Relaxed structures from a DFT study of interstitial N in Al2O3 (R-3c)

They can include metastable forms, forms that only their symmetry keeps from distorting, and reference structures, such as a clean host or a free molecule. Many lattices were held, and may come from another functional. Learned potentials proposed many of the starting structures, and made any amorphous part.

A supercell with the defect (76 Al, 1 N and 114 O atoms, charge +2, net moment 1 μB), relaxed in HSE06:
191
Lattice="4.7596 10.9917 -4.3321 7.1393 -9.6178 -4.3321 -11.8989 -1.374 -4.3321" pbc="T T T"
Al -0.022 -0.037 -11.066
Al 2.498 1.182 -10.691
Al -0.003 -2.759 -10.589
Al -2.42 1.356 -10.589
N 0.738 3 -10.384
O 1.951 2.809 -9.874
O -0.936 -4.134 -9.752
O 4.03 -1.255 -9.753
O 1.457 0.002 -9.765
O 6.233 -0.001 -9.757
O 4.065 1.257 -9.77
O -3.135 -5.436 -9.684
O -3.123 -2.885 -9.738
O 1.646 -2.859 -9.742
O -0.732 -1.279 -9.745
O -3.322 -0.019 -9.749
O -0.821 1.207 -9.696
O -3.127 2.864 -9.743
O -1.048 4.224 -9.671
O -3.151 5.419 -9.737
Al -4.831 -5.389 -9.003
Al 0.019 -5.495 -8.92
Al -2.389 -1.382 -8.906
Al 2.377 -1.379 -8.901
Al 7.14 -1.374 -8.914
Al -4.78 2.738 -8.903
Al 4.801 2.746 -8.898
Al -2.398 6.894 -8.89
Al -0.305 2.733 -8.796
Al -4.799 -8.384 -8.506
Al -2.372 -4.124 -8.432
Al 2.392 -4.119 -8.418
Al -4.763 -0.008 -8.43
Al -0.023 -0.013 -8.418
Al 4.757 -0.002 -8.432
Al 9.517 -0.007 -8.431
Al -2.477 4.192 -8.397
Al -4.77 8.222 -8.444
Al 2.397 4.2 -8.32
O -3.806 -9.695 -7.61
O -6.383 -8.366 -7.555
O -1.578 -8.384 -7.628
O 0.747 -6.751 -7.581
O -6.145 -5.531 -7.58
O -1.413 -5.469 -7.602
O 3.315 -5.491 -7.568
O -4.019 -4.346 -7.562
O 0.747 -4.218 -7.575
O 5.5 -4.232 -7.556
O -6.396 -2.652 -7.585
O -1.653 -2.646 -7.583
O 3.108 -2.627 -7.582
O 7.869 -2.642 -7.571
O -3.841 -1.397 -7.592
O 0.92 -1.363 -7.586
O 5.681 -1.368 -7.596
O 10.436 -1.37 -7.579
O -6.41 -0.121 -7.598
O -1.666 -0.121 -7.567
O 3.098 -0.096 -7.598
O 7.866 -0.111 -7.586
O -4.046 1.481 -7.579
O 0.686 1.521 -7.626
O 5.478 1.492 -7.591
O 10.243 1.481 -7.586
O -6.228 2.744 -7.584
O 8.062 2.747 -7.58
O 3.281 2.766 -7.616
O -4.073 4.02 -7.566
O 0.695 3.995 -7.63
O 5.497 4.012 -7.572
O -6.421 5.608 -7.572
O -1.675 5.626 -7.557
O 3.132 5.636 -7.555
O -3.845 6.876 -7.574
O 0.929 6.857 -7.592
O -6.411 8.124 -7.583
O -1.633 8.123 -7.583
O -3.969 9.689 -7.626
O -1.556 2.783 -7.524
O -3.938 -7.158 -7.136
Al 4.75 -2.73 -6.751
Al -7.138 1.365 -6.762
Al 2.361 1.385 -6.76
Al -2.305 9.596 -6.751
Al -7.155 -6.867 -6.723
Al -2.032 -6.857 -6.738
Al 2.406 -6.878 -6.738
Al -4.755 -2.747 -6.738
Al 0.002 -2.73 -6.74
Al 9.522 -2.738 -6.75
Al -2.418 1.355 -6.713
Al 7.124 1.374 -6.742
Al -4.777 5.509 -6.726
Al -0.016 5.505 -6.736
Al 4.783 5.504 -6.718
Al 2.397 -9.615 -6.264
Al -7.124 -1.383 -6.276
Al -2.376 -1.382 -6.261
Al 2.377 -1.362 -6.258
Al 7.14 -1.343 -6.284
Al -9.512 2.744 -6.257
Al -4.765 2.752 -6.253
Al 4.759 2.755 -6.252
Al 7.123 6.88 -6.25
Al 4.768 -5.492 -6.244
Al -4.783 -5.436 -6.155
Al 0.11 -5.43 -6.243
Al -0.011 2.751 -6.216
Al -2.388 6.868 -6.245
Al 2.384 6.876 -6.244
O 4.033 -9.74 -5.418
O 6.396 -8.152 -5.435
O 1.676 -8.127 -5.415
O 3.862 -6.87 -5.403
O -0.817 -6.822 -5.397
O -3.069 -5.655 -5.392
O 1.704 -5.593 -5.404
O -5.497 -3.984 -5.398
O -0.712 -4.006 -5.414
O 4.059 -4.001 -5.396
O -3.299 -2.772 -5.433
O -8.06 -2.746 -5.429
O 1.466 -2.742 -5.415
O 6.194 -2.692 -5.434
O -10.24 -1.485 -5.433
O -5.476 -1.489 -5.424
O -0.727 -1.488 -5.42
O 4.022 -1.476 -5.421
O -7.845 0.105 -5.449
O -3.105 0.101 -5.415
O 1.638 0.129 -5.437
O 6.399 0.115 -5.43
O -10.446 1.373 -5.384
O -5.67 1.368 -5.42
O -0.928 1.377 -5.411
O 3.826 1.385 -5.433
O -7.859 2.635 -5.42
O -3.122 2.631 -5.392
O 1.646 2.647 -5.432
O 6.405 2.633 -5.42
O -5.485 4.238 -5.408
O -0.731 4.238 -5.408
O 4.024 4.234 -5.416
O -3.304 5.498 -5.401
O 1.454 5.488 -5.426
O 6.211 5.498 -5.41
O -0.728 6.757 -5.41
O 4.03 6.759 -5.403
O 1.652 8.351 -5.415
O 6.401 8.364 -5.419
O 3.838 9.614 -5.42
O 6.452 -5.608 -5.349
Al 4.734 -8.268 -4.573
Al -2.357 -4.105 -4.567
Al 2.401 -4.104 -4.56
Al -9.476 -0.013 -4.633
Al -4.743 -0.011 -4.579
Al -0.003 -0.003 -4.582
Al 4.754 0.01 -4.592
Al -2.387 4.122 -4.564
Al 2.379 4.124 -4.571
Al 4.755 8.244 -4.571
Al 2.392 -6.857 -4.083
Al -4.747 -2.746 -4.088
Al 0.012 -2.744 -4.09
Al 4.746 -2.733 -4.087
Al -7.079 1.364 -4.13
Al -2.375 1.375 -4.08
Al 2.383 1.371 -4.108
Al -0.002 5.5 -4.091
Al 4.754 5.499 -4.081
O -1.645 -2.858 -3.255
O -4.015 -1.269 -3.256
O 0.737 -1.258 -3.259
O -6.187 -0.006 -3.262
O -1.449 -0.002 -3.253
O 3.309 -0.003 -3.269
O 0.737 1.264 -3.255
O 3.097 2.857 -3.25
O 3.12 -5.376 -3.242
O 0.932 -4.118 -3.246
O 3.117 -2.857 -3.248
O -4.015 1.258 -3.243
O -1.64 2.868 -3.234
O 0.921 4.124 -3.242
O 3.095 5.383 -3.238
Al -2.371 -1.377 -2.412
Al 2.388 -1.367 -2.418
Al 0.013 2.743 -2.444
Al 0.004 -0.022 -1.943
